Relaxed point defects in TiV3C (Pnma)

Each is one defect in a periodic cell, named by the atoms that it adds and removes. Nearby atoms may have rearranged, and its site needn't be the most stable one. Unless it was free, the lattice is the bulk crystal's, which may come from another functional.

One interstitial S atom (C8STi8V24), relaxed in r2SCAN with the lattice free:
41
Lattice="0 -6.1064 0 -7.7808 -6.1064 -0.072 -0.0967 9.1596 -10.3862" pbc="T T T"
Ti -6.403 0.774 -10.322
Ti -6.403 3.833 -10.322
V -3.521 0.777 -9.676
V -3.521 3.83 -9.676
C -4.998 -0.75 -9.205
C -4.992 2.303 -9.208
V -7.03 -3.803 -8.179
V -6.993 -0.75 -8.186
V -1.227 0.844 -8.249
V -1.227 3.763 -8.249
V -5.136 -2.296 -7.653
V -3.224 -0.75 -7.731
V -5.136 0.796 -7.653
V -3.165 2.303 -7.681
S -1.172 -0.75 -6.585
C -1.111 2.303 -6.631
V -7.379 -5.251 -6.169
V -7.379 -2.355 -6.169
Ti -2.624 -2.32 -5.408
Ti -2.624 0.82 -5.408
Ti -5.395 -0.75 -5.261
Ti -5.271 -3.803 -5.141
V -0.297 -0.75 -4.37
V -0.342 2.303 -4.401
C -3.682 -0.75 -4.276
C -6.603 -5.323 -3.993
C -6.603 -2.283 -3.993
V -4.509 -5.396 -3.02
V -2.549 -3.803 -2.956
V -4.509 -2.21 -3.02
V -2.399 -0.75 -2.866
V -6.445 -6.856 -2.436
V -6.448 -3.803 -2.438
V -0.587 -2.309 -2.405
V -0.587 0.809 -2.405
C -2.693 -5.323 -1.419
C -2.693 -2.283 -1.419
V -4.175 -6.856 -0.974
V -4.19 -3.803 -0.981
Ti -1.289 -6.856 -0.279
Ti -1.293 -3.803 -0.281
